Relaxed point defects in CdCa3O4 (I4/mmm)

Each is one defect in a periodic cell, named by the atoms that it adds and removes. Nearby atoms may have rearranged, and its site needn't be the most stable one. Unless it was free, the lattice is the bulk crystal's, which may come from another functional.

One O vacancy (Ca24Cd8O31, charge +2), loosely relaxed in r2SCAN+rVV10:
63
Lattice="-9.5132 0 0 0 -9.5132 0 -4.7566 -4.7566 9.4853" pbc="T T T"
O -9.511 -9.473 2.348
O -4.755 -9.5 2.347
O -7.162 -7.132 2.316
O -2.346 -7.132 2.315
O -9.512 -4.789 2.346
O -4.755 -4.762 2.347
O -7.14 -2.375 2.339
O -2.368 -2.376 2.337
Ca -7.139 -9.508 2.37
Ca -2.372 -9.507 2.37
Ca -4.754 -7.131 2.393
Ca -7.139 -4.758 2.369
Ca -2.372 -4.759 2.369
Ca -9.511 -2.374 2.381
Ca -4.754 -2.374 2.364
Ca -9.511 -7.13 2.519
O -7.133 -9.511 4.739
Ca -4.755 -9.501 4.717
O -2.377 -9.511 4.739
O -4.756 -7.132 4.737
O -7.133 -4.754 4.739
Ca -4.755 -4.765 4.717
O -2.377 -4.754 4.738
O -9.512 -2.376 4.739
Cd -7.141 -2.375 4.711
O -4.754 -2.375 4.717
Cd -2.368 -2.375 4.71
Ca -9.512 -9.521 4.76
Cd -11.899 -7.133 4.767
O -9.513 -7.133 4.76
Cd -7.127 -7.133 4.765
Ca -9.512 -4.743 4.76
Ca -4.756 -11.889 6.958
Ca -9.513 -11.888 7.082
Ca -11.894 -9.515 7.109
O -9.511 -9.519 7.13
Ca -7.128 -9.515 7.109
O -4.754 -9.547 7.132
O -11.9 -7.133 7.14
Ca -9.514 -7.132 7.114
O -7.127 -7.133 7.138
Ca -4.758 -7.132 7.097
Ca -11.895 -4.751 7.108
Ca -7.128 -4.751 7.109
O -9.512 -4.744 7.129
O -4.755 -4.718 7.129
O -11.921 -11.89 7.16
O -7.105 -11.89 7.16
O -11.968 -14.226 9.482
O -7.058 -14.226 9.482
Ca -11.758 -11.888 9.48
O -9.513 -11.891 9.481
Ca -7.268 -11.886 9.48
O -11.963 -9.548 9.482
Cd -9.513 -9.482 9.48
O -7.06 -9.549 9.482
Cd -4.754 -9.384 9.481
Ca -11.882 -7.132 9.482
O -9.512 -7.131 9.482
Ca -7.141 -7.131 9.481
O -4.755 -7.131 9.482
Cd -4.757 -4.878 9.482
Cd -9.512 -4.783 9.481

One O vacancy (Ca24Cd8O31), loosely relaxed in r2SCAN+rVV10:
63
Lattice="-9.5132 0 0 0 -9.5132 0 -4.7566 -4.7566 9.4853" pbc="T T T"
Ca -7.065 -7.138 -0.001
O -4.757 -7.135 0
Ca -2.45 -7.134 0.001
Cd -9.511 -4.857 0.001
O -7.119 -4.771 0
O -2.396 -4.773 0.002
Cd -4.759 -4.738 0
Ca -7.16 -2.373 0.001
O -4.757 -2.39 0
O 0 -2.417 0
Cd -4.755 -0.028 0
O -2.416 0.001 0
O -7.138 -7.137 2.348
O -7.135 -2.381 2.35
O -2.377 -2.381 2.349
O -9.516 -9.519 2.436
Ca -7.146 -9.514 2.368
O -4.759 -9.511 2.397
Ca -2.372 -9.514 2.369
Ca -4.754 -7.139 2.388
O -2.37 -7.137 2.351
O -9.517 -4.771 2.419
Ca -7.143 -4.761 2.37
O -4.758 -4.763 2.391
Ca -2.375 -4.762 2.37
Ca -9.512 -2.374 2.351
Ca -4.756 -2.379 2.363
Ca -9.512 -7.138 2.453
O -7.134 -9.516 4.744
Ca -4.758 -9.507 4.731
O -2.38 -9.516 4.744
O -4.757 -7.138 4.742
O -7.136 -4.759 4.741
Ca -4.759 -4.768 4.725
O -2.378 -4.759 4.741
O -9.513 -2.383 4.744
Cd -7.144 -2.381 4.725
O -4.758 -2.381 4.725
Cd -2.371 -2.381 4.723
Ca -9.512 -9.524 4.759
Cd -11.899 -7.137 4.762
O -9.512 -7.138 4.76
Cd -7.127 -7.137 4.76
Ca -9.513 -4.751 4.756
Ca -4.759 -11.895 7.033
O -4.753 -4.76 7.048
O -11.901 -11.894 7.135
Ca -9.516 -11.896 7.097
O -7.132 -11.893 7.138
Ca -11.895 -9.518 7.115
O -9.512 -9.522 7.097
Ca -7.127 -9.517 7.116
O -4.754 -9.526 7.067
O -11.894 -7.139 7.137
Ca -9.515 -7.137 7.122
O -7.135 -7.138 7.135
Ca -4.758 -7.133 7.135
Ca -11.898 -4.757 7.116
O -9.513 -4.756 7.087
Ca -7.124 -4.757 7.117
O -11.854 -14.267 9.483
Cd -4.76 -13.99 9.484
Ca -7.11 -7.133 9.484

One O vacancy (Ca24Cd8O31, charge +1, atomic moments summing to 0.4 μB), loosely relaxed in r2SCAN+rVV10:
63
Lattice="-9.5132 0 0 0 -9.5132 0 -4.7566 -4.7566 9.4853" pbc="T T T"
O -7.156 -9.497 -0.001
O -2.359 -9.498 -0.001
Ca -7.052 -7.137 0
O -4.757 -7.135 0
Ca -2.462 -7.135 -0.001
O -7.158 -4.774 0
O -2.356 -4.776 0.001
Cd -4.758 -4.736 0
Cd 0 -4.727 0
Ca -7.136 -2.378 -0.001
O -4.757 -2.38 0
Ca -2.378 -2.381 0
O 0 -2.377 0
Cd -4.755 -0.022 0
Cd -0.001 -0.027 0
O -7.149 -7.136 2.336
O -2.363 -7.136 2.336
O -7.138 -2.379 2.347
O -2.374 -2.378 2.348
O -9.514 -9.501 2.383
Ca -7.139 -9.512 2.372
O -4.757 -9.507 2.376
Ca -2.375 -9.511 2.372
Ca -4.756 -7.135 2.389
O -9.514 -4.774 2.384
Ca -7.139 -4.76 2.371
O -4.757 -4.761 2.376
Ca -2.375 -4.76 2.372
Ca -9.513 -2.379 2.373
Ca -4.755 -2.378 2.374
Ca -9.514 -7.136 2.459
O -7.135 -9.514 4.743
Ca -4.758 -9.508 4.731
O -2.379 -9.514 4.742
O -9.513 -7.136 4.747
O -4.758 -7.135 4.742
O -7.135 -4.757 4.743
Ca -4.758 -4.763 4.73
O -2.379 -4.757 4.743
O -9.513 -2.379 4.744
Cd -7.14 -2.378 4.724
O -4.757 -2.379 4.739
Cd -2.374 -2.379 4.725
Ca -9.513 -9.52 4.755
Cd -11.897 -7.136 4.76
Cd -7.131 -7.136 4.761
Ca -9.513 -4.751 4.755
Ca -4.757 -11.894 7.027
O -11.908 -11.893 7.149
Ca -9.514 -11.892 7.096
O -7.121 -11.893 7.149
Ca -11.895 -9.516 7.113
O -9.513 -9.52 7.11
Ca -7.131 -9.516 7.114
O -4.756 -9.53 7.103
O -11.897 -7.136 7.137
Ca -9.516 -7.136 7.112
O -7.133 -7.135 7.137
Ca -4.758 -7.137 7.113
Ca -11.894 -4.755 7.114
O -9.513 -4.752 7.109
Ca -7.131 -4.754 7.114
O -4.756 -4.743 7.101

One O vacancy (Ca24Cd8O31, charge +2), relaxed in HSE06:
63
Lattice="-9.5132 0 0 0 -9.5132 0 -4.7566 -4.7566 9.4853" pbc="T T T"
O -9.513 -9.467 2.342
O -4.756 -9.499 2.34
O -7.17 -7.132 2.317
O -2.341 -7.133 2.318
O -9.512 -4.798 2.34
O -4.755 -4.764 2.339
O -7.144 -2.375 2.342
O -2.368 -2.376 2.341
Ca -7.141 -9.506 2.367
Ca -2.371 -9.507 2.368
Ca -4.755 -7.132 2.397
Ca -7.141 -4.759 2.367
Ca -2.371 -4.759 2.368
Ca -9.512 -2.375 2.385
Ca -4.755 -2.375 2.359
Ca -9.512 -7.132 2.55
O -9.512 -11.889 4.74
O -7.134 -9.51 4.739
Ca -4.756 -9.498 4.712
O -2.377 -9.51 4.739
O -4.755 -7.132 4.737
O -7.134 -4.753 4.738
Ca -4.755 -4.767 4.712
O -2.377 -4.754 4.739
Cd -7.144 -2.375 4.71
O -4.755 -2.375 4.706
Cd -2.366 -2.375 4.709
Ca -9.512 -9.524 4.765
Cd -11.901 -7.132 4.768
O -9.512 -7.133 4.772
Cd -7.123 -7.132 4.767
Ca -9.512 -4.741 4.765
Ca -4.755 -11.889 6.928
Ca -9.512 -11.888 7.08
O -4.754 -9.553 7.137
Ca -11.896 -9.515 7.11
O -9.511 -9.52 7.137
Ca -7.126 -9.515 7.11
O -11.9 -7.132 7.135
Ca -9.512 -7.131 7.119
O -7.124 -7.133 7.135
Ca -4.755 -7.131 7.093
Ca -11.897 -4.749 7.11
O -9.512 -4.742 7.137
Ca -7.126 -4.749 7.11
O -4.755 -4.709 7.135
O -11.927 -11.889 7.16
O -7.097 -11.889 7.16
O -11.973 -14.219 9.481
O -7.052 -14.221 9.481
Ca -11.734 -11.888 9.481
O -9.512 -11.89 9.481
Ca -7.29 -11.888 9.482
O -11.97 -9.555 9.481
O -7.052 -9.557 9.482
Cd -9.512 -9.48 9.481
Cd -4.755 -9.363 9.481
Ca -11.881 -7.131 9.481
O -9.512 -7.131 9.481
Ca -7.142 -7.132 9.481
O -4.755 -7.132 9.481
Cd -4.756 -4.901 9.481
Cd -9.512 -4.784 9.481

One O vacancy (Ca24Cd8O31, charge +1, atomic moments summing to 0.4 μB), relaxed in HSE06:
63
Lattice="-9.5132 0 0 0 -9.5132 0 -4.7566 -4.7566 9.4853" pbc="T T T"
O -2.354 -9.491 0
Ca -7.03 -7.137 0
O -4.757 -7.135 0
Ca -2.483 -7.135 0
O -7.161 -4.78 0
O -2.352 -4.781 0.001
Cd -4.758 -4.734 0
Cd 0 -4.71 0
Ca -7.134 -2.378 0
O -4.757 -2.379 0
Ca -2.38 -2.38 0
O 0 -2.379 0
Cd -4.756 -0.024 0
Cd -0.001 -0.048 0
O -7.155 -7.135 2.336
O -2.358 -7.136 2.337
O -9.514 -9.493 2.377
Ca -7.139 -9.512 2.371
O -4.757 -9.507 2.37
Ca -2.376 -9.512 2.372
Ca -4.757 -7.136 2.392
O -9.514 -4.78 2.378
Ca -7.139 -4.759 2.371
O -4.756 -4.764 2.371
Ca -2.376 -4.759 2.372
Ca -9.514 -2.379 2.376
O -7.14 -2.379 2.352
Ca -4.757 -2.379 2.366
O -2.374 -2.379 2.352
Ca -9.514 -7.136 2.487
O -7.135 -9.514 4.743
Ca -4.758 -9.504 4.727
O -2.379 -9.514 4.743
O -4.757 -7.135 4.742
O -7.135 -4.757 4.743
Ca -4.758 -4.767 4.727
O -2.379 -4.757 4.743
O -9.513 -2.379 4.744
Cd -7.143 -2.379 4.725
O -4.757 -2.379 4.728
Cd -2.371 -2.379 4.725
Ca -9.513 -9.523 4.758
O -9.513 -7.136 4.758
Cd -7.128 -7.136 4.761
Cd -2.387 -7.136 4.76
Ca -9.513 -4.747 4.759
Ca -4.757 -11.893 6.999
O -11.913 -11.892 7.148
Ca -9.514 -11.892 7.093
O -7.115 -11.893 7.149
Ca -11.895 -9.515 7.114
O -9.513 -9.521 7.116
Ca -7.131 -9.515 7.115
O -4.756 -9.535 7.108
O -11.896 -7.136 7.133
Ca -9.514 -7.136 7.119
O -7.131 -7.136 7.134
Ca -4.757 -7.136 7.109
Ca -11.895 -4.756 7.114
O -9.514 -4.751 7.114
Ca -7.132 -4.756 7.114
O -4.756 -4.735 7.108
O -11.917 -14.247 9.484

One O vacancy (Ca24Cd8O31), relaxed in HSE06:
63
Lattice="-9.5132 0 0 0 -9.5132 0 -4.7566 -4.7566 9.4853" pbc="T T T"
O -2.417 -9.508 0
Cd -0.003 -9.242 -0.001
Ca -7.044 -7.139 0
O -4.757 -7.133 0
Ca -2.47 -7.135 0
Cd -9.511 -4.835 0.001
O -7.125 -4.777 0
O -2.39 -4.779 0.002
Cd -4.759 -4.736 0
Ca -7.163 -2.372 0
O -4.757 -2.392 0
Ca -2.351 -2.376 0
O 0 -2.413 0
Cd -4.755 -0.029 0
Ca -9.513 -2.372 2.346
O -9.514 -9.513 2.434
Ca -7.144 -9.516 2.368
O -4.757 -9.51 2.393
Ca -2.371 -9.516 2.369
O -7.142 -7.136 2.352
Ca -4.756 -7.141 2.388
O -2.368 -7.137 2.354
O -9.515 -4.777 2.411
Ca -7.141 -4.759 2.368
O -4.756 -4.766 2.385
Ca -2.374 -4.759 2.369
O -7.137 -2.381 2.354
Ca -4.756 -2.379 2.359
O -2.377 -2.381 2.354
Ca -9.513 -7.139 2.474
O -7.134 -9.516 4.745
Ca -4.758 -9.507 4.73
O -2.38 -9.516 4.746
O -4.758 -7.139 4.743
O -7.136 -4.76 4.74
Ca -4.758 -4.77 4.724
O -2.378 -4.76 4.74
O -9.513 -2.384 4.743
Cd -7.145 -2.381 4.724
O -4.758 -2.382 4.718
Cd -2.369 -2.381 4.724
Ca -9.513 -9.526 4.76
O -9.513 -7.138 4.767
Cd -7.126 -7.138 4.761
Cd -2.388 -7.137 4.761
Ca -9.513 -4.749 4.756
Ca -4.758 -11.895 7.011
O -11.903 -11.894 7.132
Ca -9.514 -11.897 7.097
O -7.128 -11.894 7.133
Ca -11.897 -9.516 7.116
O -9.514 -9.524 7.102
Ca -7.129 -9.516 7.117
O -4.756 -9.532 7.075
O -11.894 -7.139 7.131
Ca -9.515 -7.137 7.127
O -7.134 -7.139 7.131
Ca -4.758 -7.13 7.139
Ca -11.899 -4.759 7.116
O -9.514 -4.756 7.09
Ca -7.127 -4.76 7.117
O -4.755 -4.754 7.051
O -11.852 -14.263 9.483
